Relaxed structures: R-3m Ca2Pt3O8(0001) on P63/mmc MoTe2(0001)

1 cell of Ca2Pt3O8(0001) on 3 of MoTe2(0001), with [11-20] along [1-100]; the film is strained by −1.4% and −1.4% in the plane and +1.6% along its normal. The learned potential PET-MAD placed the film on the substrate, for up to three pairs of terminations. DFT then relaxed up to 6 Å on each side of the interface, with the rest of the substrate held and the rest of the film rigid, and the same atoms of each slab alone.

The interface (10 Ca, 12 Mo, 40 O, 15 Pt and 24 Te atoms), relaxed in r2SCAN+rVV10:
101
Lattice="0 6.1415 0 -5.3187 -3.0708 0 0 0 67.2" pbc="T T F"
Te -3.551 -2.047 7.625
Te -1.778 1.024 7.625
Te -0.005 4.094 7.625
Mo -1.78 -1.023 9.414
Mo -3.553 2.048 9.414
Mo -0.007 2.048 9.414
Te -3.552 -2.047 11.208
Te -1.779 1.024 11.208
Te -0.006 4.094 11.208
Te -1.773 -1.024 14.686
Te -3.546 2.047 14.686
Te 0 2.047 14.686
Mo -3.546 -2.047 16.481
Mo -1.773 1.024 16.481
Mo 0 4.094 16.481
Te -1.773 -1.024 18.276
Te -3.546 2.047 18.276
Te 0 2.047 18.276
Te -3.546 -2.047 21.805
Te -1.773 1.024 21.805
Te 0 4.094 21.805
Mo -1.773 -1.024 23.601
Mo -3.546 2.047 23.601
Mo 0 2.047 23.601
Te -3.546 -2.047 25.396
Te -1.773 1.024 25.396
Te 0 4.094 25.396
Te -3.554 2.043 28.876
Te -0.002 2.042 28.878
Te -1.779 5.107 28.877
Mo -1.781 1.017 30.665
Mo -3.551 4.085 30.679
Mo -0.005 4.089 30.673
Te -1.792 -1.017 32.463
Te -3.533 2.045 32.467
Te -0.011 2.021 32.462
Ca -0.027 4.067 35.128
O -4.363 -0.697 35.963
O -1.8 0.995 36.039
O -4.371 2.693 35.962
O -1.984 4.06 35.963
Pt -2.688 -0.547 37.027
Pt -0.021 0.997 37.027
Pt -2.692 2.535 37.027
O -3.573 4.066 38.018
O -0.995 -0.393 38.125
O -3.403 0.992 38.126
O -1 2.386 38.125
Ca -0.026 4.066 39.302
Ca -1.799 0.995 39.906
O -3.749 1 41.076
O -0.822 2.682 41.076
O -0.825 5.447 41.076
O -3.571 4.068 41.2
Pt -4.46 -0.54 42.189
Pt -4.458 2.531 42.19
Pt -1.799 4.067 42.189
O -0.026 4.066 43.176
O -5.17 -2.078 43.299
O -2.778 -0.693 43.301
O -2.77 2.687 43.301
Ca -1.8 0.995 44.47
Ca -3.572 4.065 45.091
O -2.595 -0.389 46.26
O -0.203 1 46.26
O -2.598 2.376 46.26
O -0.025 4.068 46.383
Pt -3.572 0.996 47.372
Pt -0.912 2.531 47.373
Pt -0.914 5.602 47.372
O -1.799 0.995 48.359
O -4.543 -0.384 48.485
O -4.551 2.377 48.484
O -1.624 4.064 48.483
Ca -3.573 4.066 49.654
Ca -0.026 4.065 50.274
O -4.371 -0.695 51.443
O -4.368 2.682 51.443
O -1.976 4.07 51.443
O -1.798 0.997 51.566
Pt -2.685 -0.539 52.556
Pt -0.026 0.996 52.555
Pt -2.687 2.531 52.555
O -3.572 4.066 53.542
O -0.997 -0.384 53.668
O -3.397 0.993 53.666
O -1.005 2.377 53.667
Ca -0.028 4.066 54.845
Ca -1.799 0.996 55.433
O -3.744 0.998 56.631
O -0.829 2.681 56.632
O -0.828 5.455 56.629
O -3.573 4.069 56.722
Pt -4.457 -0.542 57.732
Pt -4.456 2.539 57.733
Pt -1.804 4.069 57.734
O -0.026 4.067 58.747
O -5.149 -2.073 58.816
O -2.788 -0.714 58.821
O -2.789 2.712 58.823
Ca -1.803 0.999 59.568

The strained slab of R-3m Ca2Pt3O8(0001) alone (10 Ca, 40 O and 15 Pt atoms), relaxed in r2SCAN+rVV10:
65
Lattice="0 6.1415 0 -5.3187 -3.0708 0 0 0 38.4" pbc="T T F"
Ca -0.028 4.065 6.983
O -4.368 -0.701 7.77
O -4.368 2.689 7.77
O -1.984 4.065 7.771
O -1.801 0.994 7.861
Pt -2.69 -0.547 8.848
Pt -0.022 0.994 8.848
Pt -2.691 2.534 8.848
O -3.574 4.065 9.834
O -0.997 -0.398 9.948
O -3.408 0.994 9.948
O -0.998 2.385 9.948
Ca -0.028 4.064 11.13
Ca -1.801 0.993 11.728
O -3.751 0.998 12.905
O -0.824 2.68 12.905
O -0.828 5.445 12.905
O -3.573 4.066 13.029
Pt -4.462 -0.541 14.017
Pt -4.46 2.53 14.018
Pt -1.801 4.065 14.017
O -0.028 4.064 15.005
O -5.172 -2.079 15.128
O -2.78 -0.695 15.129
O -2.772 2.685 15.13
Ca -1.803 0.994 16.299
Ca -3.574 4.063 16.92
O -2.597 -0.391 18.088
O -0.205 0.998 18.088
O -2.6 2.374 18.088
O -0.027 4.066 18.212
Pt -3.574 0.994 19.201
Pt -0.914 2.53 19.201
Pt -0.916 5.6 19.2
O -1.801 0.993 20.188
O -4.545 -0.386 20.313
O -4.553 2.376 20.313
O -1.626 4.062 20.311
Ca -3.575 4.064 21.482
Ca -0.028 4.063 22.103
O -4.373 -0.696 23.271
O -4.37 2.68 23.271
O -1.978 4.069 23.271
O -1.8 0.995 23.395
Pt -2.687 -0.541 24.385
Pt -0.028 0.994 24.384
Pt -2.689 2.529 24.384
O -3.574 4.064 25.371
O -0.999 -0.386 25.496
O -3.399 0.992 25.494
O -1.007 2.376 25.496
Ca -0.03 4.064 26.673
Ca -1.801 0.994 27.262
O -3.746 0.996 28.46
O -0.831 2.679 28.461
O -0.83 5.454 28.458
O -3.575 4.068 28.551
Pt -4.459 -0.544 29.561
Pt -4.458 2.537 29.561
Pt -1.807 4.068 29.563
O -5.151 -2.074 30.644
O -2.79 -0.715 30.649
O -0.029 4.066 30.575
O -2.791 2.711 30.651
Ca -1.806 0.997 31.397
